Relaxed structures: P63/mmc Cr2AlC(0001) on P63/mmc Ti2AlC(0001)

19 cells of Cr2AlC(0001) on 16 of Ti2AlC(0001), with [7-810] along [11-20]; the film is strained by −0.8% and −0.8% in the plane and +0.3% along its normal. The learned potential PET-MAD placed the film on the substrate, for up to three pairs of terminations. DFT then relaxed up to 6 Å on each side of the interface, with the rest of the substrate held and the rest of the film rigid, and the same atoms of each slab alone.

The strained slab of P63/mmc Cr2AlC(0001) alone (38 Al, 38 C and 76 Cr atoms), relaxed in r2SCAN+rVV10:
152
Lattice="12.208 0 0 -6.104 10.5724 0 0 0 24" pbc="T T F"
Cr 8.189 0.549 6.705
Cr 0.799 1.106 6.705
Cr 5.619 1.662 6.705
Cr 10.437 2.218 6.705
Cr 3.049 2.775 6.705
Cr 7.867 3.331 6.705
Cr 0.478 3.888 6.705
Cr 5.297 4.444 6.705
Cr -2.092 5.001 6.705
Cr 2.727 5.557 6.705
Cr 7.547 6.114 6.705
Cr 0.157 6.67 6.705
Cr 4.976 7.226 6.705
Cr -2.413 7.783 6.705
Cr 2.406 8.339 6.705
Cr -4.983 8.896 6.705
Cr -0.164 9.452 6.705
Cr 4.654 10.009 6.705
Cr -2.734 10.565 6.705
C 6.582 0.363 7.721
C 11.401 0.92 7.721
C 4.012 1.476 7.721
C 8.831 2.033 7.721
C 1.442 2.589 7.721
C 6.261 3.146 7.721
C -1.128 3.702 7.721
C 3.691 4.258 7.72
C 8.51 4.815 7.721
C 1.121 5.371 7.721
C 5.94 5.928 7.72
C -1.449 6.484 7.721
C 3.37 7.041 7.721
C -4.019 7.597 7.721
C 0.8 8.154 7.721
C 5.619 8.71 7.72
C -1.771 9.267 7.721
C 3.048 9.823 7.721
C -4.341 10.379 7.72
Cr 4.975 0.178 8.818
Cr 9.794 0.734 8.819
Cr 2.405 1.291 8.818
Cr 7.224 1.847 8.819
Cr -0.165 2.404 8.818
Cr 4.654 2.96 8.818
Cr 9.473 3.517 8.818
Cr 2.084 4.073 8.818
Cr 6.903 4.63 8.818
Cr -0.486 5.186 8.818
Cr 4.333 5.743 8.818
Cr -3.056 6.299 8.818
Cr 1.763 6.855 8.818
Cr 6.582 7.412 8.818
Cr -0.807 7.969 8.819
Cr 4.012 8.525 8.818
Cr -3.378 9.081 8.818
Cr 1.441 9.638 8.818
Cr 6.261 10.194 8.818
Al 8.19 0.547 10.91
Al 0.801 1.104 10.91
Al 5.62 1.66 10.91
Al 10.439 2.217 10.91
Al 3.05 2.773 10.91
Al 7.869 3.33 10.91
Al 0.48 3.886 10.91
Al 5.299 4.443 10.91
Al -2.09 4.999 10.91
Al 2.729 5.556 10.91
Al 7.548 6.112 10.91
Al 0.159 6.668 10.91
Al 4.978 7.225 10.91
Al -2.412 7.781 10.91
Al 2.407 8.338 10.91
Al -4.982 8.894 10.91
Al -0.163 9.451 10.91
Al 4.656 10.007 10.91
Al -2.733 10.564 10.91
Cr 4.977 0.175 13
Cr 9.796 0.731 13
Cr 2.407 1.288 13
Cr 7.226 1.844 13
Cr -0.164 2.401 13
Cr 4.655 2.957 13
Cr 9.474 3.513 13
Cr 2.085 4.07 13
Cr 6.904 4.626 13
Cr -0.485 5.183 13
Cr 4.334 5.739 13
Cr -3.055 6.296 13
Cr 1.764 6.852 13
Cr 6.583 7.409 13
Cr -0.806 7.965 13
Cr 4.013 8.521 13
Cr -3.376 9.078 13
Cr 1.443 9.634 13
Cr 6.262 10.191 13
C 6.582 0.36 14.089
C 11.401 0.916 14.089
C 4.012 1.473 14.089
C 8.831 2.029 14.089
C 1.442 2.586 14.089
C 6.261 3.142 14.089
C -1.129 3.699 14.089
C 3.69 4.255 14.089
C 8.509 4.812 14.089
C 1.12 5.368 14.089
C 5.939 5.925 14.089
C -1.45 6.481 14.089
C 3.369 7.037 14.089
C -4.02 7.594 14.089
C 0.799 8.15 14.089
C 5.618 8.707 14.089
C -1.771 9.263 14.089
C 3.048 9.82 14.089
C -4.341 10.376 14.089
Cr 8.189 0.545 15.156
Cr 0.8 1.102 15.156
Cr 5.619 1.658 15.156
Cr 10.438 2.215 15.156
Cr 3.049 2.771 15.156
Cr 7.867 3.328 15.156
Cr 0.478 3.884 15.156
Cr 5.297 4.44 15.156
Cr -2.092 4.997 15.156
Cr 2.727 5.553 15.156
Cr 7.546 6.11 15.156
Cr 0.157 6.666 15.156
Cr 4.976 7.223 15.156
Cr -2.413 7.779 15.156
Cr 2.406 8.335 15.156
Cr -4.983 8.892 15.156
Cr -0.164 9.448 15.156
Cr 4.655 10.005 15.156
Cr -2.734 10.561 15.156
Al 4.974 0.182 17.339
Al 9.793 0.738 17.339
Al 2.404 1.295 17.339
Al 7.223 1.851 17.339
Al -0.166 2.408 17.339
Al 4.653 2.964 17.339
Al 9.472 3.521 17.339
Al 2.083 4.077 17.339
Al 6.902 4.633 17.339
Al -0.487 5.19 17.339
Al 4.331 5.746 17.339
Al -3.058 6.303 17.339
Al 1.761 6.859 17.339
Al 6.58 7.416 17.339
Al -0.809 7.972 17.339
Al 4.01 8.528 17.339
Al -3.379 9.085 17.339
Al 1.44 9.641 17.339
Al 6.259 10.198 17.339

The interface (70 Al, 70 C, 76 Cr and 64 Ti atoms), relaxed in r2SCAN+rVV10:
280
Lattice="12.208 0 0 -6.104 10.5724 0 0 0 38.4" pbc="T T F"
Al 0.006 1.76 7.011
Al 3.058 1.76 7.011
Al 6.11 1.76 7.011
Al 9.162 1.76 7.011
Al -1.52 4.403 7.011
Al 1.532 4.403 7.011
Al 4.584 4.403 7.011
Al 7.636 4.403 7.011
Al -3.046 7.046 7.011
Al 0.006 7.046 7.011
Al 3.058 7.046 7.011
Al 6.11 7.046 7.011
Al -4.572 9.689 7.011
Al -1.52 9.689 7.011
Al 1.532 9.689 7.011
Al 4.584 9.689 7.011
Ti 1.527 0.881 9.243
Ti 4.579 0.881 9.243
Ti 7.631 0.881 9.243
Ti 10.683 0.881 9.243
Ti 0.001 3.524 9.243
Ti 3.053 3.524 9.243
Ti 6.105 3.524 9.243
Ti 9.157 3.524 9.243
Ti -1.525 6.167 9.243
Ti 1.527 6.167 9.243
Ti 4.579 6.167 9.243
Ti 7.631 6.167 9.243
Ti -3.051 8.81 9.243
Ti 0.001 8.81 9.243
Ti 3.053 8.81 9.243
Ti 6.105 8.81 9.243
C 0.001 -0.001 10.406
C 3.053 -0.001 10.406
C 6.105 -0.001 10.406
C 9.157 -0.001 10.406
C -1.525 2.642 10.406
C 1.527 2.642 10.406
C 4.579 2.642 10.406
C 7.631 2.642 10.406
C -3.051 5.286 10.406
C 0.001 5.286 10.406
C 3.053 5.286 10.406
C 6.105 5.286 10.406
C -4.577 7.929 10.406
C -1.525 7.929 10.406
C 1.527 7.929 10.406
C 4.579 7.929 10.406
Ti 0.001 1.762 11.553
Ti 3.053 1.762 11.553
Ti 6.105 1.762 11.553
Ti 9.157 1.762 11.553
Ti -1.525 4.405 11.553
Ti 1.527 4.405 11.553
Ti 4.579 4.405 11.553
Ti 7.631 4.405 11.553
Ti -3.051 7.048 11.553
Ti 0.001 7.048 11.553
Ti 3.053 7.048 11.553
Ti 6.105 7.048 11.553
Ti -4.577 9.691 11.553
Ti -1.525 9.691 11.553
Ti 1.527 9.691 11.553
Ti 4.579 9.691 11.553
Al 1.526 0.881 13.802
Al 4.578 0.881 13.802
Al 7.63 0.881 13.802
Al 10.682 0.881 13.802
Al 0 3.524 13.802
Al 3.052 3.524 13.802
Al 6.104 3.524 13.802
Al 9.156 3.524 13.802
Al -1.526 6.167 13.802
Al 1.526 6.167 13.802
Al 4.578 6.167 13.802
Al 7.63 6.167 13.802
Al -3.052 8.81 13.802
Al 0 8.81 13.802
Al 3.052 8.81 13.802
Al 6.104 8.81 13.802
Ti 0.003 1.755 16.068
Ti 3.042 1.769 16.072
Ti 6.095 1.759 16.07
Ti 9.153 1.766 16.067
Ti -1.519 4.407 16.071
Ti 1.521 4.405 16.078
Ti 4.575 4.414 16.067
Ti 7.618 4.402 16.067
Ti -0.014 7.043 16.069
Ti 3.048 7.04 16.071
Ti 6.115 7.044 16.079
Ti -3.058 7.066 16.078
Ti -4.593 9.68 16.08
Ti -1.519 9.687 16.072
Ti 1.521 9.693 16.071
Ti 4.571 9.701 16.066
C 3.04 0.01 17.19
C 9.158 0.012 17.221
C 1.547 2.637 17.227
C 4.561 2.637 17.209
C 7.614 2.65 17.218
C -1.527 2.65 17.207
C -3.043 5.288 17.187
C -0.019 5.267 17.231
C 3.042 5.309 17.225
C 6.117 5.28 17.228
C -1.532 7.94 17.233
C 1.532 7.923 17.203
C 4.568 7.915 17.192
C 0.002 10.561 17.23
C 6.091 10.559 17.227
C 7.627 7.932 17.262
Ti 4.561 0.852 18.342
Ti 7.63 0.896 18.335
Ti 9.143 3.544 18.335
Ti 3.072 8.816 18.338
Ti 1.512 0.856 18.368
Ti 10.694 0.919 18.362
Ti 0.026 3.458 18.352
Ti 6.049 3.509 18.363
Ti 3.087 3.585 18.358
Ti 7.686 6.137 18.359
Ti -1.55 6.184 18.369
Ti 1.461 6.177 18.352
Ti 4.608 6.157 18.369
Ti 0.035 8.764 18.366
Ti 6.036 8.781 18.36
Ti -3.042 8.877 18.368
Al 2.889 0.265 20.77
Al 0.136 1.426 20.77
Al 5.11 1.957 20.804
Al 9.832 2.416 20.782
Al 7.392 3.586 20.772
Al 4.714 4.619 20.763
Al -2.704 5.158 20.763
Al -0.322 6.976 20.771
Al 4.323 7.572 20.77
Al -3.011 7.822 20.842
Al 1.802 8.603 20.791
Al -0.804 9.783 20.782
Al 4.05 10.186 20.763
Al 2.362 2.92 20.867
Al -0.126 4.289 20.896
Al 2.278 5.748 20.878
Al 6.787 6.466 20.863
Al 6.825 9.241 20.875
Al 7.606 0.771 20.986
Cr 1.196 0.093 22.899
Cr 5.995 0.61 22.939
Cr 10.811 1.163 22.883
Cr 3.439 1.718 22.927
Cr 8.252 2.292 22.937
Cr 0.851 2.85 22.924
Cr 5.697 3.396 22.888
Cr -1.717 3.951 22.927
Cr 3.114 4.487 22.917
Cr 7.931 5.079 22.904
Cr 0.557 5.635 22.926
Cr 5.331 6.171 22.898
Cr -2.007 6.711 22.892
Cr 2.795 7.298 22.929
Cr 7.609 7.848 22.93
Cr 0.222 8.422 22.886
Cr 5.053 8.958 22.904
Cr -2.364 9.505 22.896
Cr 2.481 10.065 22.939
C 4.389 0.416 23.989
C 9.217 0.982 23.989
C 1.83 1.555 23.991
C 6.647 2.099 23.992
C -0.754 2.65 23.98
C 4.088 3.201 23.981
C 8.889 3.777 23.991
C 1.507 4.323 23.994
C 6.321 4.886 23.968
C -1.054 5.429 23.988
C 3.744 5.985 23.988
C -3.627 6.549 23.977
C 1.188 7.119 23.984
C 6.001 7.657 23.979
C -1.387 8.21 23.961
C 3.448 8.771 23.993
C -3.96 9.336 23.979
C 0.864 9.888 23.992
C 5.69 10.448 23.965
Cr 2.788 0.237 25.062
Cr 7.611 0.797 25.069
Cr 0.215 1.357 25.055
Cr 5.044 1.913 25.065
Cr 9.858 2.462 25.064
Cr 2.472 3.024 25.067
Cr 7.283 3.592 25.06
Cr -0.102 4.137 25.067
Cr 4.721 4.687 25.055
Cr -2.67 5.255 25.062
Cr 2.15 5.804 25.067
Cr 6.959 6.362 25.055
Cr -0.418 6.926 25.054
Cr 4.402 7.473 25.064
Cr -2.986 8.025 25.053
Cr 1.824 8.591 25.067
Cr 6.65 9.153 25.055
Cr -0.752 9.69 25.057
Cr 4.09 10.258 25.059
Al 1.186 0.056 27.146
Al 6.005 0.613 27.146
Al 10.824 1.169 27.146
Al 3.435 1.726 27.146
Al 8.254 2.282 27.146
Al 0.864 2.839 27.146
Al 5.683 3.395 27.146
Al -1.706 3.951 27.146
Al 3.113 4.508 27.146
Al 7.932 5.064 27.146
Al 0.543 5.621 27.146
Al 5.362 6.177 27.146
Al -2.027 6.734 27.146
Al 2.792 7.29 27.146
Al 7.611 7.846 27.146
Al 0.222 8.403 27.146
Al 5.041 8.959 27.146
Al -2.348 9.516 27.146
Al 2.471 10.072 27.146
Cr 2.793 0.246 29.249
Cr 7.612 0.803 29.249
Cr 0.223 1.359 29.249
Cr 5.042 1.916 29.249
Cr 9.861 2.472 29.249
Cr 2.472 3.029 29.249
Cr 7.291 3.585 29.249
Cr -0.098 4.142 29.249
Cr 4.721 4.698 29.249
Cr -2.668 5.255 29.249
Cr 2.151 5.811 29.249
Cr 6.97 6.367 29.249
Cr -0.42 6.924 29.249
Cr 4.399 7.48 29.249
Cr -2.99 8.037 29.249
Cr 1.829 8.593 29.249
Cr 6.648 9.15 29.249
Cr -0.741 9.706 29.249
Cr 4.078 10.263 29.249
C 4.397 0.431 30.353
C 9.216 0.988 30.353
C 1.827 1.544 30.353
C 6.646 2.1 30.353
C -0.743 2.657 30.353
C 4.076 3.213 30.353
C 8.895 3.77 30.353
C 1.506 4.326 30.353
C 6.325 4.883 30.353
C -1.064 5.439 30.353
C 3.755 5.995 30.353
C -3.635 6.552 30.353
C 1.184 7.108 30.353
C 6.003 7.665 30.353
C -1.386 8.221 30.353
C 3.433 8.778 30.353
C -3.956 9.334 30.353
C 0.863 9.891 30.353
C 5.682 10.447 30.353
Cr 1.185 0.058 31.382
Cr 6.004 0.615 31.382
Cr 10.823 1.171 31.382
Cr 3.434 1.728 31.382
Cr 8.252 2.284 31.382
Cr 0.863 2.841 31.382
Cr 5.682 3.397 31.382
Cr -1.707 3.953 31.382
Cr 3.112 4.51 31.382
Cr 7.931 5.066 31.382
Cr 0.542 5.623 31.382
Cr 5.361 6.179 31.382
Cr -2.028 6.736 31.382
Cr 2.791 7.292 31.382
Cr 7.61 7.849 31.382
Cr 0.221 8.405 31.382
Cr 5.04 8.961 31.382
Cr -2.349 9.518 31.382
Cr 2.47 10.074 31.382

The strained slab of P63/mmc Cr2AlC(0001) alone (38 Al, 38 C and 76 Cr atoms), relaxed in r2SCAN+rVV10:
152
Lattice="12.208 0 0 -6.104 10.5724 0 0 0 24" pbc="T T F"
Al 2.79 0.24 6.777
Al 7.609 0.797 6.777
Al 0.22 1.353 6.777
Al 5.039 1.909 6.777
Al 9.858 2.466 6.777
Al 2.468 3.022 6.777
Al 7.287 3.579 6.777
Al -0.102 4.135 6.777
Al 4.717 4.691 6.777
Al -2.672 5.248 6.777
Al 2.147 5.804 6.777
Al 6.966 6.361 6.777
Al -0.423 6.917 6.777
Al 4.396 7.474 6.777
Al -2.993 8.03 6.777
Al 1.826 8.586 6.777
Al 6.645 9.143 6.777
Al -0.744 9.7 6.777
Al 4.075 10.256 6.777
Cr 1.183 0.051 8.863
Cr 6.002 0.608 8.863
Cr 10.821 1.164 8.863
Cr 3.432 1.72 8.863
Cr 8.251 2.277 8.863
Cr 0.862 2.833 8.863
Cr 5.68 3.39 8.863
Cr -1.709 3.946 8.863
Cr 3.11 4.503 8.863
Cr 7.929 5.059 8.863
Cr 0.54 5.616 8.863
Cr 5.359 6.172 8.863
Cr -2.03 6.729 8.863
Cr 2.789 7.285 8.863
Cr 7.608 7.841 8.863
Cr 0.219 8.398 8.863
Cr 5.038 8.954 8.863
Cr -2.351 9.511 8.863
Cr 2.468 10.067 8.863
C 4.396 0.422 9.944
C 9.214 0.978 9.944
C 1.825 1.535 9.944
C 6.644 2.091 9.944
C -0.745 2.647 9.944
C 4.074 3.204 9.944
C 8.893 3.76 9.944
C 1.504 4.317 9.944
C 6.323 4.873 9.944
C -1.066 5.43 9.944
C 3.753 5.986 9.944
C -3.636 6.543 9.944
C 1.183 7.099 9.944
C 6.002 7.655 9.944
C -1.387 8.212 9.944
C 3.432 8.768 9.944
C -3.957 9.325 9.944
C 0.862 9.881 9.944
C 5.68 10.438 9.944
Cr 2.789 0.236 11.02
Cr 7.608 0.793 11.02
Cr 0.219 1.349 11.02
Cr 5.038 1.905 11.02
Cr 9.857 2.462 11.02
Cr 2.468 3.018 11.02
Cr 7.287 3.575 11.02
Cr -0.102 4.131 11.02
Cr 4.716 4.688 11.02
Cr -2.673 5.244 11.02
Cr 2.146 5.801 11.02
Cr 6.965 6.357 11.02
Cr -0.424 6.913 11.02
Cr 4.395 7.47 11.02
Cr -2.994 8.026 11.02
Cr 1.825 8.583 11.02
Cr 6.644 9.139 11.02
Cr -0.745 9.696 11.02
Cr 4.074 10.252 11.02
Al 1.183 0.05 13.106
Al 6.002 0.606 13.106
Al 10.821 1.163 13.106
Al 3.432 1.719 13.106
Al 8.251 2.276 13.106
Al 0.862 2.832 13.106
Al 5.681 3.388 13.106
Al -1.708 3.945 13.106
Al 3.111 4.501 13.106
Al 7.93 5.058 13.106
Al 0.541 5.614 13.106
Al 5.36 6.171 13.106
Al -2.029 6.727 13.106
Al 2.79 7.284 13.106
Al 7.609 7.84 13.106
Al 0.22 8.396 13.106
Al 5.039 8.953 13.106
Al -2.35 9.509 13.106
Al 2.468 10.066 13.106
Cr 2.791 0.24 15.21
Cr 7.61 0.797 15.21
Cr 0.221 1.353 15.21
Cr 5.04 1.909 15.21
Cr 9.859 2.466 15.21
Cr 2.47 3.022 15.21
Cr 7.288 3.579 15.21
Cr -0.101 4.135 15.21
Cr 4.718 4.692 15.21
Cr -2.671 5.248 15.21
Cr 2.148 5.804 15.21
Cr 6.967 6.361 15.21
Cr -0.422 6.917 15.21
Cr 4.397 7.474 15.21
Cr -2.992 8.03 15.21
Cr 1.827 8.587 15.21
Cr 6.646 9.143 15.21
Cr -0.743 9.7 15.21
Cr 4.076 10.256 15.21
C 4.395 0.424 16.314
C 9.214 0.981 16.314
C 1.825 1.537 16.314
C 6.644 2.094 16.314
C -0.746 2.65 16.314
C 4.073 3.207 16.314
C 8.892 3.763 16.314
C 1.503 4.32 16.314
C 6.322 4.876 16.314
C -1.067 5.433 16.314
C 3.752 5.989 16.314
C -3.637 6.545 16.314
C 1.182 7.102 16.314
C 6.001 7.658 16.314
C -1.388 8.215 16.314
C 3.431 8.771 16.314
C -3.958 9.328 16.314
C 0.861 9.884 16.314
C 5.68 10.441 16.314
Cr 1.182 0.052 17.342
Cr 6.001 0.608 17.342
Cr 10.82 1.165 17.342
Cr 3.431 1.721 17.342
Cr 8.25 2.278 17.342
Cr 0.861 2.834 17.342
Cr 5.68 3.39 17.342
Cr -1.709 3.947 17.342
Cr 3.11 4.503 17.342
Cr 7.929 5.06 17.342
Cr 0.54 5.616 17.342
Cr 5.359 6.173 17.342
Cr -2.03 6.729 17.342
Cr 2.789 7.286 17.342
Cr 7.608 7.842 17.342
Cr 0.219 8.398 17.342
Cr 5.038 8.955 17.342
Cr -2.352 9.511 17.342
Cr 2.467 10.068 17.342

The interface (70 Al, 70 C, 76 Cr and 64 Ti atoms), relaxed in r2SCAN+rVV10:
280
Lattice="12.208 0 0 -6.104 10.5724 0 0 0 38.4" pbc="T T F"
Ti 0.001 1.76 7.088
Ti 3.053 1.76 7.088
Ti 6.105 1.76 7.088
Ti 9.157 1.76 7.088
Ti -1.525 4.403 7.088
Ti 1.527 4.403 7.088
Ti 4.579 4.403 7.088
Ti 7.631 4.403 7.088
Ti -3.051 7.046 7.088
Ti 0.001 7.046 7.088
Ti 3.053 7.046 7.088
Ti 6.105 7.046 7.088
Ti -4.577 9.689 7.088
Ti -1.525 9.689 7.088
Ti 1.527 9.689 7.088
Ti 4.579 9.689 7.088
C -1.524 2.64 8.239
C 1.528 2.64 8.239
C 4.58 2.64 8.239
C 7.632 2.64 8.239
C -3.05 5.283 8.239
C 0.002 5.283 8.239
C 3.054 5.283 8.239
C 6.106 5.283 8.239
C -4.576 7.926 8.239
C -1.524 7.926 8.239
C 1.528 7.926 8.239
C 4.58 7.926 8.239
C -6.102 10.569 8.239
C -3.05 10.569 8.239
C 0.002 10.569 8.239
C 3.054 10.569 8.239
Ti 1.529 0.878 9.387
Ti 4.581 0.878 9.387
Ti 7.633 0.878 9.387
Ti 10.685 0.878 9.387
Ti 0.003 3.522 9.387
Ti 3.055 3.522 9.387
Ti 6.107 3.522 9.387
Ti 9.159 3.522 9.387
Ti -1.523 6.165 9.387
Ti 1.529 6.165 9.387
Ti 4.581 6.165 9.387
Ti 7.633 6.165 9.387
Ti -3.049 8.808 9.387
Ti 0.003 8.808 9.387
Ti 3.055 8.808 9.387
Ti 6.107 8.808 9.387
Al 0 1.762 11.646
Al 3.052 1.762 11.646
Al 6.104 1.762 11.646
Al 9.156 1.762 11.646
Al -1.526 4.405 11.646
Al 1.526 4.405 11.646
Al 4.578 4.405 11.646
Al 7.63 4.405 11.646
Al -3.052 7.048 11.646
Al 0 7.048 11.646
Al 3.052 7.048 11.646
Al 6.104 7.048 11.646
Al -4.578 9.691 11.646
Al -1.526 9.691 11.646
Al 1.526 9.691 11.646
Al 4.578 9.691 11.646
Ti 1.519 0.881 13.934
Ti 4.585 0.853 13.926
Ti 7.62 0.864 13.897
Ti 10.701 0.898 13.927
Ti -0.02 3.514 13.932
Ti 3.026 3.509 13.908
Ti 6.098 3.539 13.897
Ti 9.176 3.52 13.898
Ti -1.523 6.194 13.908
Ti 1.528 6.165 13.893
Ti 4.596 6.151 13.932
Ti 7.605 6.171 13.927
Ti -3.045 8.813 13.933
Ti 0.005 8.831 13.932
Ti 3.076 8.791 13.909
Ti 6.107 8.8 13.933
C 4.567 2.63 15.018
C 7.631 2.641 15.005
C -3.054 5.3 15.018
C -0.025 5.305 15.041
C 3.048 5.251 15.042
C 1.557 7.939 15.042
C 3.068 10.565 15.018
C 0 0.019 15.083
C -1.524 2.644 15.111
C 1.49 2.636 15.084
C 6.101 5.284 15.11
C 4.601 7.898 15.084
C 7.613 7.916 15.083
C -1.511 7.961 15.084
C -3.033 10.56 15.083
C 0.002 10.568 15.109
Ti 9.111 1.736 16.162
Ti 3.044 1.759 16.176
Ti 6.106 1.81 16.162
Ti 4.565 4.338 16.202
Ti -1.574 4.449 16.203
Ti 1.467 4.438 16.177
Ti 7.673 4.376 16.162
Ti 3.05 6.978 16.178
Ti -3.048 7.054 16.177
Ti 0.06 7.08 16.177
Ti -4.578 9.689 16.189
Ti 1.588 9.71 16.202
Ti 4.584 9.683 16.177
Ti 0.003 1.766 16.317
Ti 6.096 7.048 16.317
Ti -1.525 9.685 16.317
Al 9.915 0.465 18.522
Al 2.108 0.588 18.549
Al 7.234 0.975 18.541
Al 4.609 1.754 18.524
Al 9.278 3.123 18.543
Al 2.266 3.332 18.526
Al 6.395 3.816 18.542
Al 8.377 5.7 18.524
Al 1.53 6.162 18.509
Al -1.291 6.93 18.526
Al 3.616 8.216 18.527
Al -3.586 8.45 18.549
Al 6.069 9.449 18.549
Al -0.315 3.997 18.56
Al 4.328 5.648 18.56
Al 0.571 8.841 18.56
Cr 8.639 1.372 20.635
Cr 1.218 1.929 20.625
Cr 6.031 2.404 20.637
Cr 3.517 3.588 20.642
Cr 8.232 4.142 20.637
Cr 0.932 4.66 20.629
Cr -1.698 5.733 20.647
Cr 3.132 6.399 20.628
Cr 0.526 7.43 20.629
Cr 5.353 8.009 20.625
Cr -1.979 8.554 20.624
Cr 2.771 9.171 20.645
Cr -4.573 9.688 20.61
Cr 11.172 0.205 20.678
Cr 3.757 0.79 20.677
Cr -1.368 3 20.672
Cr 5.72 5.235 20.673
Cr 7.976 6.923 20.677
Cr 0.241 10.253 20.672
C 0.579 0.422 21.692
C 5.374 0.959 21.735
C 10.22 1.521 21.735
C 2.817 2.1 21.688
C 7.634 2.639 21.707
C 0.257 3.2 21.716
C 5.097 3.753 21.716
C -2.34 4.28 21.716
C 2.526 4.877 21.69
C 7.311 5.439 21.734
C -0.083 5.945 21.694
C 4.736 6.543 21.717
C -2.633 7.084 21.692
C 2.148 7.669 21.692
C 6.981 8.211 21.692
C -0.4 8.748 21.716
C 4.408 9.31 21.691
C -2.967 9.859 21.693
C 1.836 10.459 21.714
Cr 9.557 0.043 22.791
Cr 2.168 0.601 22.778
Cr 6.994 1.163 22.802
Cr -0.381 1.708 22.791
Cr 4.423 2.273 22.789
Cr 9.235 2.821 22.802
Cr 1.872 3.393 22.778
Cr 6.677 3.934 22.802
Cr -0.711 4.48 22.791
Cr 4.11 5.064 22.789
Cr 8.924 5.604 22.79
Cr 1.532 6.162 22.774
Cr 6.348 6.737 22.791
Cr -1.039 7.256 22.779
Cr 3.762 7.843 22.779
Cr -3.604 8.396 22.781
Cr 1.196 8.948 22.788
Cr 6.032 9.496 22.779
Cr -1.371 10.048 22.79
Al 11.171 0.225 24.873
Al 3.774 0.783 24.872
Al 8.597 1.34 24.882
Al 1.217 1.899 24.872
Al 6.027 2.455 24.881
Al -1.359 3.008 24.876
Al 3.461 3.571 24.876
Al 8.278 4.122 24.882
Al 0.891 4.681 24.871
Al 5.707 5.24 24.876
Al -1.68 5.788 24.876
Al 3.133 6.351 24.872
Al 7.957 6.909 24.874
Al 0.566 7.457 24.872
Al 5.38 8.025 24.872
Al -2.006 8.568 24.872
Al 2.809 9.131 24.876
Al -4.574 9.688 24.871
Al 0.242 10.242 24.876
Cr 9.563 0.042 26.959
Cr 2.174 0.599 26.959
Cr 6.993 1.155 26.959
Cr -0.396 1.712 26.959
Cr 4.423 2.268 26.959
Cr 9.242 2.824 26.959
Cr 1.853 3.381 26.959
Cr 6.672 3.937 26.959
Cr -0.717 4.494 26.959
Cr 4.102 5.05 26.959
Cr 8.921 5.607 26.959
Cr 1.531 6.163 26.959
Cr 6.35 6.72 26.959
Cr -1.039 7.276 26.959
Cr 3.78 7.832 26.959
Cr -3.609 8.389 26.959
Cr 1.21 8.945 26.959
Cr 6.029 9.502 26.959
Cr -1.36 10.058 26.959
C 0.567 0.414 28.048
C 5.386 0.971 28.048
C 10.205 1.527 28.048
C 2.816 2.083 28.048
C 7.635 2.64 28.048
C 0.246 3.196 28.048
C 5.065 3.753 28.048
C -2.324 4.309 28.048
C 2.495 4.866 28.048
C 7.314 5.422 28.048
C -0.076 5.979 28.048
C 4.743 6.535 28.048
C -2.646 7.091 28.048
C 2.173 7.648 28.048
C 6.992 8.204 28.048
C -0.397 8.761 28.048
C 4.422 9.317 28.048
C -2.967 9.874 28.048
C 1.852 10.43 28.048
Cr 11.169 0.228 29.115
Cr 3.78 0.784 29.115
Cr 8.599 1.341 29.115
Cr 1.21 1.897 29.115
Cr 6.029 2.454 29.115
Cr -1.361 3.01 29.115
Cr 3.458 3.567 29.115
Cr 8.277 4.123 29.115
Cr 0.888 4.679 29.115
Cr 5.707 5.236 29.115
Cr -1.682 5.792 29.115
Cr 3.137 6.349 29.115
Cr 7.956 6.905 29.115
Cr 0.567 7.462 29.115
Cr 5.386 8.018 29.115
Cr -2.003 8.575 29.115
Cr 2.816 9.131 29.115
Cr -4.573 9.688 29.115
Cr 0.246 10.244 29.115
Al 9.568 0.048 31.298
Al 2.179 0.605 31.298
Al 6.998 1.161 31.298
Al -0.391 1.717 31.298
Al 4.428 2.274 31.298
Al 9.247 2.83 31.298
Al 1.858 3.387 31.298
Al 6.677 3.943 31.298
Al -0.713 4.5 31.298
Al 4.106 5.056 31.298
Al 8.925 5.612 31.298
Al 1.536 6.169 31.298
Al 6.355 6.725 31.298
Al -1.034 7.282 31.298
Al 3.785 7.838 31.298
Al -3.604 8.395 31.298
Al 1.215 8.951 31.298
Al 6.034 9.508 31.298
Al -1.355 10.064 31.298
